Relaxed surfaces of NiY2Mg2 (I4/mmm)

Miller indices refer to the conventional cell with roughly a = 3.5 Å, c = 18.1 Å. A slab's termination, or an adsorbate's site, needn't be the most stable one. Unless it was free, the lattice is the bulk crystal's, which may come from another functional.

A (001) slab (2 Mg, 1 Ni and 2 Y atoms), relaxed in RPBE with the first 3 atoms held:
5
Lattice="3.4647 0 0 0 3.4647 0 0 0 22.9982" pbc="T T F"
Y 0 0 6.446
Ni 1.732 1.732 7.95
Y 0 0 9.69
Mg 1.732 1.732 12.112
Mg 0 0 14.013

A (001) slab with H added as an adsorbate (1 H, 8 Mg, 4 Ni and 8 Y atoms), relaxed in RPBE with the first 8 atoms held:
21
Lattice="6.9293 0 0 0 6.9293 0 0 0 22.9982" pbc="T T F"
Mg 0 0 6.465
Mg 3.465 0 6.465
Mg 0 3.465 6.465
Mg 3.465 3.465 6.465
Mg 1.732 1.732 8.364
Mg 5.197 1.732 8.364
Mg 1.732 5.197 8.364
Mg 5.197 5.197 8.364
Y 0.001 0.001 10.811
Y 3.464 0.001 10.811
Y 0.001 3.464 10.811
Y 3.464 3.464 10.811
Ni 5.197 1.732 12.512
Ni 1.732 5.197 12.512
Ni 5.197 5.197 12.543
Ni 1.732 1.732 12.706
Y 3.486 3.486 14.058
Y 6.908 3.486 14.058
Y 3.486 6.908 14.058
Y 6.908 6.908 14.058
H 1.732 1.732 14.424

A (001) slab with CO added as an adsorbate (1 C, 8 Mg, 4 Ni, 1 O and 8 Y atoms), relaxed in RPBE with the first 8 atoms held:
22
Lattice="6.9293 0 0 0 6.9293 0 0 0 22.9982" pbc="T T F"
Mg 0 0 6.465
Mg 3.465 0 6.465
Mg 0 3.465 6.465
Mg 3.465 3.465 6.465
Mg 1.732 1.732 8.364
Mg 5.197 1.732 8.364
Mg 1.732 5.197 8.364
Mg 5.197 5.197 8.364
Y 3.457 0 10.839
Y 0 3.482 10.765
Y 3.457 3.465 10.839
Y 0 6.912 10.765
Ni 1.626 1.732 12.45
Ni 5.254 1.732 12.409
Ni 1.836 5.197 12.435
Ni 5.166 5.197 12.463
Y 0.014 3.508 14.052
Y 0.014 6.886 14.052
Y 3.395 3.498 14.189
Y 3.395 6.896 14.189
C 1.645 5.197 14.586
O 2.845 5.197 15.436

A (001) slab with CO added as an adsorbate (1 C, 8 Mg, 4 Ni, 1 O and 8 Y atoms), relaxed in RPBE with the first 8 atoms held:
22
Lattice="6.9293 0 0 0 6.9293 0 0 0 22.9982" pbc="T T F"
Mg 0 0 6.465
Mg 3.465 0 6.465
Mg 0 3.465 6.465
Mg 3.465 3.465 6.465
Mg 1.732 1.732 8.364
Mg 5.197 1.732 8.364
Mg 1.732 5.197 8.364
Mg 5.197 5.197 8.364
Y 3.451 3.451 10.741
Y 3.483 0.008 10.784
Y 0.008 3.483 10.784
Y 6.902 6.902 10.872
Ni 1.764 1.764 12.295
Ni 4.999 4.999 12.346
Ni 5.367 1.841 12.466
Ni 1.841 5.367 12.466
Y 3.426 3.426 14.098
Y 6.881 3.828 14.114
Y 3.828 6.881 14.114
Y 0.323 0.323 14.157
C 4.919 4.919 14.742
O 5.861 5.861 15.141
